Relaxed structures from a DFT study of the I2 stacking fault on (0001) in a random wurtzite Al0.917Y0.083N alloy

They can include metastable forms and reference structures, such as a clean host or a free molecule. Learned potentials proposed many of the starting structures, and made any amorphous part.

The alloy (Al66N72Y6), relaxed in r2SCAN:
144
Lattice="9.5076 -5.4892 0 0 10.9784 0 -1.5846 -0.9149 15.1786" pbc="T T T"
Y 4.713 -2.704 0.214
Al 3.094 5.508 0.199
Al 7.951 -2.771 0.3
Al 0.003 -0.006 0.306
Al 3.153 0.094 0.281
Al 6.365 0.061 0.306
Al 1.52 2.726 0.255
Al 4.798 2.744 0.287
Al 7.965 2.737 0.312
Al 6.382 5.444 0.323
Al -0.014 5.472 0.269
Al 1.511 8.217 0.284
N 1.379 2.633 2.14
N 4.93 2.608 2.15
N 3.145 5.769 2.064
N 7.878 -2.74 2.231
N -0.014 -0.024 2.233
N 3.171 0.029 2.208
N 6.379 -0.034 2.226
N 8.01 2.708 2.222
N 0.018 5.484 2.19
N 1.576 8.29 2.214
N 4.746 -2.638 2.408
N 6.329 5.478 2.363
Al 1.559 0.892 2.823
Al 4.805 0.861 2.828
Al 7.952 0.885 2.831
Al 6.412 3.516 2.8
Al -0.044 3.659 2.804
Y 3.172 3.699 2.806
Al 1.558 6.485 2.801
Al 4.667 6.527 2.829
Al 0.007 9.152 2.842
Al 7.991 -4.535 2.86
Al 3.133 -1.772 2.878
Al 6.347 -1.807 2.885
N 7.947 0.845 4.743
N 1.665 0.945 4.74
N 4.756 0.854 4.74
N 6.336 3.32 4.662
N 0.07 3.714 4.703
N 1.538 6.416 4.715
N 4.465 6.541 4.684
N -0.005 9.137 4.748
N 8.169 -4.438 4.795
N 3.111 -1.776 4.775
N 6.339 -1.822 4.772
N 3.21 3.675 5.002
Y 6.267 5.432 5.159
Al 4.697 -2.688 5.327
Al 7.99 -2.609 5.312
Al 0.144 -0.022 5.342
Al 7.946 2.651 5.331
Al 0.017 5.496 5.349
Al 1.584 8.223 5.343
Al 3.199 0.004 5.366
Al 6.346 -0.002 5.367
Al 4.759 2.627 5.425
Al 1.582 2.756 5.386
Al 3.075 5.54 5.428
N 7.935 -2.429 7.17
N 0.268 -0.151 7.244
N 7.918 2.737 7.234
N 1.64 8.173 7.238
N 4.772 -2.756 7.255
N 3.264 -0.02 7.273
N 6.33 0.054 7.279
N 4.74 2.678 7.334
N 1.551 2.76 7.265
N 6.091 5.346 7.339
N 0.025 5.543 7.266
N 3.111 5.507 7.309
Y 7.926 -4.53 7.749
Al 3.181 -1.851 7.841
Al 6.319 -1.76 7.843
Al 1.716 0.935 7.808
Al 3.165 3.67 7.836
Al 0.058 9.029 7.816
Al 4.781 0.902 7.94
Al 7.934 0.918 7.855
Al 6.311 3.592 7.902
Al 0.018 3.741 7.873
Al 1.58 6.403 7.902
Al 4.669 6.397 7.915
N 1.821 1.082 9.644
N 0.003 8.863 9.689
N 3.15 -1.852 9.756
N 6.31 -1.833 9.757
N 7.93 0.866 9.754
N -0.003 3.64 9.787
N 6.381 3.649 9.8
N 3.196 3.717 9.759
N 1.59 6.347 9.805
N 4.706 6.422 9.827
N 7.764 -4.475 9.909
N 4.815 0.919 9.902
Al 3.179 -0.003 10.295
Al 4.743 -2.739 10.388
Al 7.883 -2.704 10.436
Al 6.411 -0.053 10.365
Y 0.097 -0.044 10.404
Al 7.919 2.659 10.388
Al 1.647 2.801 10.36
Al 4.763 2.828 10.364
Al -0.006 5.46 10.367
Al 3.165 5.495 10.409
Al 6.286 5.495 10.405
Al 1.591 8.145 10.374
N 2.86 -0.087 12.133
N 6.558 -0.156 12.235
N 4.745 3.016 12.242
N 7.934 -2.779 12.343
N 4.728 -2.727 12.323
N 1.593 2.75 12.302
N 7.914 2.714 12.324
N 0 5.442 12.254
N 3.142 5.544 12.331
N 6.345 5.501 12.306
N 1.534 8.206 12.298
N -0.054 -0.027 12.581
Al 3.086 -1.803 12.831
Y 4.726 0.898 12.785
Al 1.511 6.381 12.838
Al 6.368 -1.887 12.931
Al 7.978 0.866 12.907
Al -0.011 3.643 12.896
Al 3.151 3.738 12.922
Al 6.356 3.712 12.923
Al 4.781 6.381 12.888
Al 7.883 -4.584 12.959
Al 1.513 0.934 12.976
Al -0.021 9.111 12.999
N 3.169 -1.527 14.725
N 1.336 6.322 14.7
N 7.892 0.886 14.834
N -0.039 3.622 14.829
N 4.932 6.273 14.799
N 7.9 -4.598 14.867
N 6.318 -1.852 14.859
N 1.582 0.998 14.885
N 6.368 3.629 14.873
N 3.165 3.681 14.874
N 0.01 9.132 14.906
N 4.81 0.957 14.986

The alloy (Al66N72Y6), relaxed in r2SCAN:
144
Lattice="9.5076 -5.4892 0 0 10.9784 0 0 1.8297 15.174" pbc="T T T"
Al 3.112 5.462 0.239
Al 6.386 5.462 0.205
Al 4.668 8.254 0.19
Al 3.085 -0.003 0.269
Y 6.288 -0.012 0.276
Al 1.575 2.738 0.312
Al 4.731 2.849 0.334
Al 7.972 2.814 0.304
Al 0.046 5.451 0.274
Al 1.573 8.201 0.303
Al 0.016 10.957 0.292
Al 7.943 -2.796 0.361
N 4.735 -2.457 2.06
N 6.542 5.328 2.075
N 2.972 5.379 2.129
N 9.473 0.001 2.215
N 3.164 0.067 2.205
N 1.565 2.727 2.238
N 7.996 2.729 2.23
N 4.74 2.792 2.25
N 1.612 8.221 2.212
N 0.076 10.931 2.205
N 7.897 -2.755 2.386
N 6.333 0.11 2.454
Al 1.584 0.918 2.83
Al 3.135 3.645 2.838
Al 6.402 3.6 2.818
Al 7.993 6.249 2.786
Al 1.55 6.399 2.808
Y 4.787 6.432 2.772
Al 0.043 9.12 2.844
Al 3.148 9.235 2.8
Al 6.246 -1.704 2.857
Al 7.947 0.949 2.883
Al 4.714 0.987 2.894
Al 0.061 3.703 2.864
N 7.913 6.054 4.648
N 6.05 -1.692 4.702
N 1.572 0.903 4.741
N 6.342 3.601 4.736
N 3.243 3.694 4.749
N 1.656 6.456 4.706
N 3.125 9.165 4.713
N 7.932 0.931 4.774
N 4.691 0.973 4.786
N 0.24 3.799 4.797
N 0.029 9.082 4.751
N 4.796 6.416 4.978
Y 7.851 -2.81 5.148
Al 3.166 -0.009 5.344
Al 6.284 0.063 5.326
Al 1.725 2.725 5.341
Al 0.069 5.628 5.32
Al 1.604 8.241 5.347
Al 0.018 10.884 5.33
Al 7.933 2.748 5.37
Al 4.782 2.754 5.366
Al 6.341 5.369 5.426
Al 3.168 5.503 5.385
Al 4.658 8.281 5.422
N 3.221 -0.06 7.237
N 1.852 2.596 7.239
N 9.497 5.482 7.232
N 0.014 5.805 7.179
N 7.671 -2.887 7.326
N 6.357 -0.005 7.257
N 4.848 2.728 7.276
N 7.914 2.802 7.286
N 6.323 5.424 7.338
N 3.138 5.504 7.268
N 4.694 8.25 7.301
N 1.608 8.286 7.26
Y 9.506 -1.79 7.742
Al 1.639 0.8 7.808
Al 4.764 0.896 7.841
Al 7.905 0.987 7.847
Al 3.299 3.676 7.815
Al 4.745 6.418 7.835
Al 6.252 -1.835 7.907
Al 6.364 3.647 7.948
Al 7.895 6.345 7.9
Al 1.606 6.49 7.877
Al 0.014 9.149 7.858
Al 3.162 9.144 7.892
N 1.576 0.637 9.672
N 3.404 3.811 9.659
N 4.772 6.468 9.75
N 6.287 -1.804 9.82
N 4.727 0.889 9.759
N 7.901 0.915 9.762
N 1.591 6.391 9.793
N 7.968 6.412 9.798
N 0.014 9.093 9.763
N 3.17 9.084 9.786
N 9.342 -1.733 9.899
N 6.398 3.666 9.921
Al 3.152 -0.104 10.349
Al 4.76 2.726 10.32
Al 6.346 5.596 10.339
Al 7.859 -2.714 10.424
Al 6.328 0.012 10.386
Al 9.482 0.035 10.421
Y 1.666 2.697 10.416
Al 8.002 2.689 10.378
Al 9.5 5.403 10.375
Al 3.236 5.538 10.359
Al 1.594 8.209 10.393
Al 4.746 8.249 10.403
N 3.064 -0.064 12.246
N 4.467 2.624 12.181
N 6.33 5.816 12.201
N 7.909 -2.677 12.346
N 6.321 0.042 12.316
N 8.147 2.588 12.258
N 0.055 5.44 12.313
N 3.197 5.473 12.298
N 9.484 5.453 12.299
N 1.618 8.194 12.303
N 4.728 8.307 12.319
N 1.524 2.707 12.6
Y 6.318 3.714 12.736
Al 4.611 0.857 12.804
Al 6.322 -1.792 12.925
Al 8.009 0.83 12.902
Al 1.6 6.374 12.894
Al 4.73 6.502 12.9
Al 7.951 6.484 12.879
Al 0.063 9.102 12.916
Al 3.137 9.137 12.903
Al 9.478 -1.825 13
Al 1.545 0.855 12.988
Al 3.108 3.654 12.994
N 4.486 0.835 14.671
N 8.107 0.767 14.808
N 9.507 3.63 14.848
N 1.591 6.361 14.808
N 7.979 6.432 14.787
N 4.732 6.47 14.83
N 3.121 9.108 14.834
N 9.5 -1.855 14.937
N 6.32 -1.807 14.874
N 3.187 3.685 14.899
N 6.337 3.93 14.938
N 1.541 11.834 14.888

The alloy (Al66N72Y6), relaxed in r2SCAN:
144
Lattice="9.5076 -5.4892 0 0 10.9784 0 1.5846 -0.9149 15.1723" pbc="T T T"
Y 7.851 -2.7 0.242
Al 6.263 5.51 0.187
Al 3.162 -0.007 0.305
Al 6.303 0.093 0.335
Al 9.529 0.065 0.258
Al 1.615 2.724 0.306
Al 4.679 2.747 0.313
Al 7.995 2.733 0.269
Al 3.15 5.478 0.277
Al 1.602 8.202 0.294
Al 4.667 8.235 0.257
Al 9.542 5.447 0.36
N 8.166 2.588 2.123
N 6.319 5.759 2.06
N 4.746 -2.683 2.195
N 3.154 -0.023 2.232
N 6.331 0.017 2.246
N 9.553 -0.033 2.192
N 4.529 2.645 2.191
N 1.546 2.754 2.237
N 3.186 5.486 2.194
N 1.667 8.181 2.204
N 7.911 -2.639 2.43
N 9.5 5.476 2.388
Al 7.835 -4.454 2.839
Al 3.173 -1.832 2.829
Al 4.719 0.894 2.843
Al 7.987 0.852 2.82
Al 9.602 3.515 2.808
Al 3.12 3.671 2.829
Y 6.377 3.67 2.765
Al 1.612 6.369 2.827
Al 4.73 6.483 2.791
Al 6.297 -1.778 2.895
Al 9.518 -1.804 2.878
Al 1.655 0.961 2.869
N 7.927 0.854 4.733
N 9.508 3.32 4.666
N 3.232 3.719 4.72
N 1.605 6.335 4.74
N 4.705 6.419 4.707
N 7.633 6.541 4.69
N 3.159 9.137 4.742
N 6.276 -1.78 4.785
N 9.508 -1.816 4.77
N 4.828 0.941 4.754
N 1.83 1.054 4.804
N 6.379 3.67 4.972
Y 9.436 5.433 5.156
Al 7.865 -2.687 5.328
Al 1.648 2.885 5.321
Al 3.184 5.5 5.347
Al 1.607 8.14 5.333
Al 4.75 8.222 5.342
Al 3.309 -0.023 5.355
Al 6.368 0.004 5.363
Al 9.514 0.001 5.37
Al 7.928 2.627 5.419
Al 4.75 2.758 5.38
Al 6.24 5.534 5.415
N 1.594 3.063 7.177
N 1.579 8.229 7.235
N 4.807 8.174 7.232
N 7.941 -2.754 7.258
N 3.43 -0.149 7.263
N 6.432 -0.02 7.267
N 9.499 0.059 7.282
N 7.909 2.68 7.325
N 4.719 2.756 7.266
N 9.256 5.348 7.337
N 3.193 5.543 7.258
N 6.277 5.502 7.3
Al 6.346 -1.849 7.841
Al 9.487 -1.755 7.844
Al 4.891 0.931 7.817
Y 1.574 0.965 7.755
Al 6.332 3.664 7.83
Al 3.228 9.023 7.818
Al 7.943 0.904 7.936
Al 9.477 3.596 7.902
Al 3.187 3.745 7.875
Al 1.602 6.409 7.853
Al 4.745 6.405 7.89
Al 7.833 6.396 7.91
N 5.005 1.062 9.663
N 6.362 3.701 9.745
N 1.61 6.363 9.748
N 3.18 8.852 9.687
N 6.314 -1.852 9.756
N 9.483 -1.821 9.757
N 3.167 3.643 9.797
N 9.548 3.66 9.805
N 4.753 6.349 9.783
N 7.865 6.423 9.826
N 7.978 0.922 9.89
N 1.405 1.026 9.922
Al 6.362 -0.021 10.336
Al 9.582 -0.026 10.333
Al 7.912 -2.729 10.374
Y 3.25 -0.051 10.36
Al 1.543 2.795 10.445
Al 4.814 2.786 10.359
Al 7.931 2.821 10.361
Al 3.18 5.467 10.386
Al 6.313 5.481 10.37
Al 9.44 5.509 10.426
Al 4.764 8.135 10.386
Al 1.582 8.156 10.381
N 6.092 -0.132 12.203
N 9.754 -0.091 12.177
N 7.918 3.012 12.238
N 7.918 -2.706 12.297
N 4.754 2.711 12.294
N 3.213 5.453 12.294
N 6.274 5.5 12.258
N 1.578 8.228 12.311
N 4.713 8.182 12.316
N 9.487 -5.438 12.354
N 1.597 2.719 12.369
N 3.139 -0.06 12.524
Y 7.928 0.911 12.837
Al 7.84 6.406 12.825
Al 6.276 -1.875 12.897
Al 9.547 -1.8 12.866
Al 1.594 0.885 12.945
Al 3.178 3.64 12.915
Al 6.298 3.713 12.889
Al 9.526 3.731 12.916
Al 1.672 6.384 12.876
Al 4.739 6.377 12.909
Al 4.696 0.886 12.961
Al 3.156 9.1 12.997
N 7.659 6.327 14.685
N 6.333 -1.809 14.84
N 9.475 -1.524 14.75
N 3.158 3.639 14.845
N 6.288 3.629 14.824
N 1.635 6.43 14.785
N 4.71 6.378 14.832
N 1.739 0.796 14.866
N 4.762 0.895 14.856
N 9.512 3.676 14.871
N 3.18 9.095 14.92
N 7.898 1.014 15.069

The alloy (Al66N72Y6), relaxed in r2SCAN:
144
Lattice="9.5076 -5.4892 0 0 10.9784 0 0 -1.8297 15.1669" pbc="T T T"
Y 6.305 -1.815 0.186
Al 1.571 0.93 0.23
Al 3.129 3.712 0.241
Al 4.709 6.35 0.238
Al 4.684 0.897 0.283
Al 7.972 0.95 0.295
Al 0.049 3.7 0.272
Al 6.39 3.708 0.277
Al 9.495 3.663 0.306
Al 1.569 6.418 0.261
Al 7.943 6.352 0.288
Al 3.081 9.144 0.279
N 4.775 0.622 2.144
N 2.979 3.801 2.118
N 4.696 6.424 2.146
N 7.971 -4.563 2.241
N 3.142 -1.882 2.205
N 9.473 -1.83 2.198
N 1.638 0.935 2.175
N 7.923 0.853 2.19
N 6.569 3.818 2.178
N 1.524 6.433 2.186
N 0.023 9.167 2.25
N 6.343 -1.917 2.404
Al 3.173 -0.074 2.807
Al 0.09 0.043 2.817
Al 9.5 -0.026 2.822
Y 4.771 2.73 2.792
Al 7.983 2.671 2.767
Al 1.552 2.777 2.78
Al 3.097 5.548 2.791
Al 6.304 5.604 2.755
Al 1.57 8.22 2.825
Al 4.719 -2.763 2.864
Al 7.94 -2.761 2.868
Al 6.363 -0.095 2.869
N 7.909 2.433 4.647
N 6.059 5.66 4.634
N 3.249 0.021 4.734
N 1.656 2.794 4.694
N 0.012 5.422 4.743
N 3.115 5.51 4.712
N 1.574 8.214 4.742
N 7.93 -2.756 4.773
N 4.695 -2.713 4.775
N 6.343 -0.047 4.776
N 0.247 0.13 4.784
N 4.795 2.765 5.001
Y 7.842 4.54 5.16
Al 1.727 -0.94 5.342
Al 0.076 1.957 5.324
Al 1.596 4.581 5.348
Al 0.007 7.232 5.332
Al 6.282 -3.601 5.355
Al 4.783 -0.924 5.372
Al 7.929 -0.929 5.381
Al 6.347 1.726 5.437
Al 3.169 1.839 5.389
Al 4.666 4.641 5.399
Al 3.162 7.307 5.356
N 1.856 -1.066 7.239
N 9.497 1.826 7.234
N 0.016 2.141 7.186
N 3.223 7.262 7.249
N 6.358 -3.669 7.274
N 4.845 -0.942 7.282
N 7.918 -0.867 7.294
N 3.136 1.841 7.271
N 6.327 1.767 7.341
N 7.673 4.44 7.329
N 1.609 4.627 7.259
N 4.704 4.6 7.294
Y 0.011 0.037 7.751
Al 3.299 0.014 7.816
Al 4.75 2.76 7.824
Al 1.64 8.121 7.814
Al 4.765 -2.768 7.859
Al 7.907 -2.678 7.861
Al 6.363 -0.013 7.937
Al 7.893 2.684 7.901
Al 1.608 2.832 7.879
Al 0.017 5.493 7.854
Al 3.165 5.486 7.889
Al 6.252 5.487 7.924
N 3.399 0.155 9.658
N 4.779 2.8 9.749
N 1.584 7.966 9.681
N 4.737 -2.771 9.78
N 7.897 -2.743 9.781
N 1.591 2.743 9.796
N 7.963 2.747 9.799
N 0.021 5.449 9.752
N 3.174 5.432 9.786
N 6.29 5.515 9.841
N 9.355 -5.389 9.908
N 6.394 0.007 9.895
Al 4.767 -0.921 10.314
Al 6.33 -3.649 10.424
Al 9.485 -3.614 10.423
Y 1.678 -0.96 10.441
Al 7.998 -0.944 10.353
Al 9.504 1.755 10.375
Al 3.234 1.883 10.358
Al 6.347 1.912 10.355
Al 1.593 4.564 10.391
Al 4.739 4.576 10.396
Al 7.872 4.593 10.413
Al 3.159 7.221 10.361
N 4.458 -1.015 12.164
N 8.159 -1.015 12.211
N 6.335 2.097 12.232
N 0.05 1.808 12.318
N 3.182 1.822 12.298
N 9.496 1.82 12.298
N 1.619 4.566 12.301
N 4.711 4.608 12.302
N 7.929 4.612 12.316
N 3.073 7.273 12.267
N 6.324 -3.63 12.396
N 1.525 -0.933 12.633
Al 4.595 -2.76 12.833
Y 6.315 -0.011 12.812
Al 8.033 -2.743 12.883
Al 1.599 2.753 12.894
Al 4.735 2.806 12.908
Al 7.947 2.81 12.895
Al 6.323 5.431 12.887
Al 0.068 5.48 12.91
Al 3.15 5.488 12.906
Al 9.465 -5.465 12.978
Al 3.107 0.012 12.995
Al 1.542 8.193 13.005
N 4.471 -2.633 14.693
N 8.132 -2.605 14.748
N 4.746 2.705 14.832
N 7.965 2.727 14.806
N 1.598 2.783 14.794
N 6.331 5.226 14.764
N 0.013 5.534 14.833
N 3.155 5.495 14.82
N 9.463 -5.448 14.889
N 3.165 0.062 14.889
N 1.524 8.217 14.895
N 6.317 0.006 15.04

The alloy (Al66N72Y6), relaxed in r2SCAN:
144
Lattice="9.5076 -5.4892 0 0 10.9784 0 1.5846 0.9149 15.1675" pbc="T T T"
Y 6.302 -1.798 0.105
Al 4.679 6.379 0.208
Al 7.974 6.373 0.236
Al 1.561 0.938 0.251
Al 4.673 0.946 0.329
Al 7.984 0.933 0.307
Al 6.337 3.595 0.272
Al 9.472 3.627 0.27
Al 0.095 3.69 0.289
Al 3.196 3.684 0.29
Al 1.581 6.415 0.259
Al 3.053 9.172 0.281
N 8.139 6.532 2.147
N 4.536 6.555 2.088
N 9.562 -1.81 2.24
N 1.61 0.943 2.225
N 4.714 0.881 2.242
N 7.932 0.852 2.222
N 6.354 3.442 2.157
N 9.479 3.599 2.168
N 3.224 3.695 2.206
N 1.535 6.404 2.184
N 3.093 9.182 2.203
N 6.277 -1.804 2.313
Al 9.567 5.414 2.742
Al 7.907 -2.65 2.781
Al 3.144 -0.003 2.832
Al 9.505 -0.003 2.828
Al 4.766 2.697 2.825
Al 7.934 2.66 2.821
Al 1.674 2.785 2.821
Al 3.121 5.537 2.782
Y 6.326 5.521 2.82
Al 1.553 8.21 2.811
Al 4.663 8.294 2.821
Al 6.315 0.011 2.857
N 9.497 5.166 4.629
N 7.678 -2.604 4.669
N 3.159 -0.02 4.749
N 9.495 -0.003 4.739
N 7.924 2.684 4.742
N 4.837 2.77 4.748
N 3.236 5.544 4.693
N 1.591 8.16 4.736
N 4.698 8.243 4.737
N 6.305 0.045 4.77
N 1.833 2.875 4.785
N 6.378 5.509 5.027
Y 9.451 -3.718 5.191
Al 4.759 -0.924 5.348
Al 3.314 1.806 5.347
Al 1.648 4.705 5.308
Al 1.592 9.969 5.327
Al 7.875 -0.868 5.356
Al 6.373 1.826 5.375
Al 9.507 1.815 5.369
Al 7.933 4.46 5.421
Al 4.749 4.587 5.397
Al 3.175 7.325 5.357
Al 6.26 7.384 5.421
N 4.814 -0.968 7.244
N 3.438 1.681 7.245
N 1.594 4.894 7.171
N 1.573 10.058 7.231
N 7.946 -0.925 7.275
N 6.433 1.805 7.283
N 9.5 1.877 7.287
N 7.917 4.508 7.333
N 4.715 4.588 7.275
N 6.293 7.348 7.311
N 3.192 7.375 7.265
N 9.267 -3.794 7.356
Al 3.225 -0.115 7.81
Y 1.6 2.795 7.762
Al 4.885 2.762 7.813
Al 6.337 5.503 7.82
Al 7.842 -2.744 7.937
Al 6.354 -0.023 7.859
Al 9.49 0.068 7.861
Al 7.949 2.732 7.939
Al 9.481 5.423 7.909
Al 3.188 5.579 7.876
Al 1.599 8.238 7.854
Al 4.75 8.235 7.892
N 3.167 -0.276 9.678
N 4.989 2.902 9.652
N 6.367 5.544 9.746
N 6.324 -0.028 9.78
N 9.483 -0.004 9.781
N 3.177 5.484 9.79
N 9.549 5.487 9.804
N 1.606 8.191 9.752
N 4.759 8.178 9.79
N 7.878 -2.716 9.857
N 7.982 2.747 9.898
N 1.435 2.846 9.92
Al 6.349 1.821 10.308
Al 9.589 1.793 10.349
Al 9.461 -3.646 10.419
Al 4.745 -1.011 10.363
Al 7.915 -0.9 10.438
Y 3.271 1.781 10.428
Al 1.57 4.623 10.43
Al 4.821 4.627 10.357
Al 7.931 4.657 10.356
Al 3.178 7.302 10.391
Al 6.324 7.32 10.397
Al 1.58 9.985 10.381
N 6.03 1.728 12.154
N 9.755 1.715 12.202
N 7.915 4.838 12.231
N 9.517 -3.629 12.328
N 4.654 -0.951 12.269
N 1.655 4.557 12.321
N 4.773 4.563 12.296
N 3.209 7.298 12.301
N 6.292 7.353 12.303
N 1.564 10.048 12.309
N 7.908 -0.875 12.426
N 3.113 1.808 12.609
Y 7.902 2.715 12.772
Al 7.906 -2.811 12.884
Al 6.16 0.005 12.857
Al 9.646 0.002 12.898
Al 3.208 5.49 12.919
Al 6.322 5.548 12.91
Al 9.515 5.543 12.912
Al 1.656 8.21 12.905
Al 4.728 8.241 12.894
Al 3.115 -0.034 13.002
Al 1.558 2.771 12.958
Al 4.687 2.755 12.996
N 6.029 0.15 14.732
N 9.765 0.123 14.769
N 9.501 5.446 14.839
N 3.241 5.51 14.839
N 6.343 5.453 14.832
N 7.913 7.967 14.763
N 1.603 8.249 14.815
N 4.719 8.27 14.794
N 1.568 2.799 14.855
N 4.735 2.806 14.889
N 3.075 10.976 14.892
N 7.912 2.662 14.974

The alloy (Al66N72Y6), relaxed in r2SCAN:
144
Lattice="9.5076 -5.4892 0 0 10.9784 0 -1.5846 0.9149 15.166" pbc="T T T"
Y 6.342 -1.824 0.24
Al 1.551 0.901 0.236
Al 3.186 3.61 0.246
Al 1.544 6.441 0.21
Al 4.782 6.372 0.214
Al 4.683 0.927 0.322
Al 7.965 0.962 0.309
Al 6.325 3.641 0.285
Al 0.088 3.693 0.277
Al 9.459 3.653 0.283
Al 7.934 6.358 0.28
Al 3.073 9.156 0.254
N 3.202 3.418 2.13
N 1.377 6.546 2.091
N 4.969 6.553 2.125
N 7.954 -4.542 2.239
N 4.748 0.83 2.233
N 1.559 0.875 2.185
N 7.883 0.906 2.229
N 6.323 3.631 2.181
N 0.068 3.691 2.203
N -0.077 9.178 2.204
N 3.113 9.161 2.159
N 6.393 -1.837 2.502
Al 4.695 -2.652 2.808
Al 3.134 -0.01 2.816
Al 1.613 2.677 2.801
Al 4.779 2.655 2.813
Al 7.894 2.731 2.827
Al 6.397 5.436 2.754
Al -0.035 5.531 2.796
Y 3.166 5.499 2.806
Al 1.499 8.289 2.788
Al -0.007 10.976 2.819
Al 8.046 -2.703 2.889
Al 6.333 0.008 2.903
N 6.323 5.202 4.641
N 3.124 0.039 4.737
N 4.761 2.696 4.735
N 7.925 2.691 4.747
N 1.678 2.766 4.731
N 0.068 5.548 4.703
N 1.522 8.249 4.709
N 4.44 8.387 4.674
N -0.002 10.966 4.739
N 8.205 -2.612 4.846
N 6.318 0.024 4.796
N 3.199 5.506 5.012
Y 6.262 7.312 5.151
Al 7.99 -0.77 5.331
Al 7.93 4.503 5.329
Al 1.587 10.052 5.339
Al 4.685 -0.859 5.361
Al 0.168 1.8 5.363
Al 3.21 1.824 5.358
Al 6.336 1.838 5.392
Al 4.761 4.475 5.421
Al 1.577 4.58 5.395
Al 0.002 7.336 5.353
Al 3.062 7.374 5.424
N 7.934 -0.588 7.188
N 7.915 4.578 7.232
N 1.645 10.005 7.236
N 4.769 -0.923 7.276
N 0.284 1.673 7.26
N 3.268 1.803 7.27
N 6.33 1.89 7.301
N 4.741 4.511 7.329
N 1.544 4.583 7.275
N 6.087 7.191 7.321
N 3.11 7.341 7.311
N 0.022 7.378 7.264
Y 7.938 -2.7 7.729
Al 1.724 2.758 7.819
Al 3.163 5.501 7.824
Al 0.062 10.859 7.815
Al 3.179 -0.022 7.858
Al 6.318 0.073 7.859
Al 4.777 2.737 7.94
Al 7.939 2.756 7.858
Al 6.306 5.434 7.89
Al 0.02 5.582 7.884
Al 1.578 8.235 7.898
Al 4.665 8.232 7.924
N 1.823 2.898 9.66
N 3.195 5.543 9.747
N 0.003 10.698 9.684
N 4.705 -2.717 9.842
N 3.151 -0.029 9.774
N 6.312 0.001 9.776
N 7.945 2.702 9.757
N 0.008 5.488 9.8
N 6.376 5.491 9.788
N 1.588 8.179 9.795
N 7.763 -2.634 9.891
N 4.808 2.75 9.897
Al 3.182 1.815 10.315
Al 6.414 1.795 10.347
Al 4.747 -0.899 10.421
Al 7.901 -0.867 10.427
Y 0.083 1.787 10.406
Al 7.913 4.5 10.371
Al 1.651 4.625 10.359
Al 4.762 4.657 10.353
Al 0.01 7.306 10.401
Al 3.155 7.32 10.393
Al 6.29 7.336 10.402
Al 1.58 9.966 10.376
N 2.876 1.709 12.16
N 6.576 1.714 12.201
N 4.745 4.839 12.229
N 6.35 -3.629 12.304
N 7.983 -0.937 12.33
N 1.603 4.555 12.298
N 7.896 4.564 12.292
N 0.04 7.302 12.319
N 3.131 7.352 12.298
N 1.5 10.015 12.288
N 4.747 -0.876 12.392
N -0.07 1.8 12.591
Y 4.731 2.723 12.788
Al 3.026 -0.017 12.867
Al 6.456 -0.001 12.9
Al 7.979 2.733 12.888
Al 0.035 5.484 12.915
Al 3.15 5.551 12.904
Al 6.343 5.553 12.904
Al 1.577 8.227 12.913
Al 4.75 8.191 12.858
Al 7.883 -2.729 12.969
Al 1.515 2.728 12.968
Al -0.054 10.934 12.983
N 2.923 0.111 14.747
N 4.779 8.002 14.714
N 6.572 0.136 14.777
N 1.563 2.744 14.843
N 7.908 2.791 14.788
N 0.071 5.506 14.838
N 3.156 5.456 14.831
N 6.325 5.461 14.832
N 1.593 8.233 14.834
N 7.882 -2.711 14.884
N -0.083 10.947 14.869
N 4.729 2.708 15
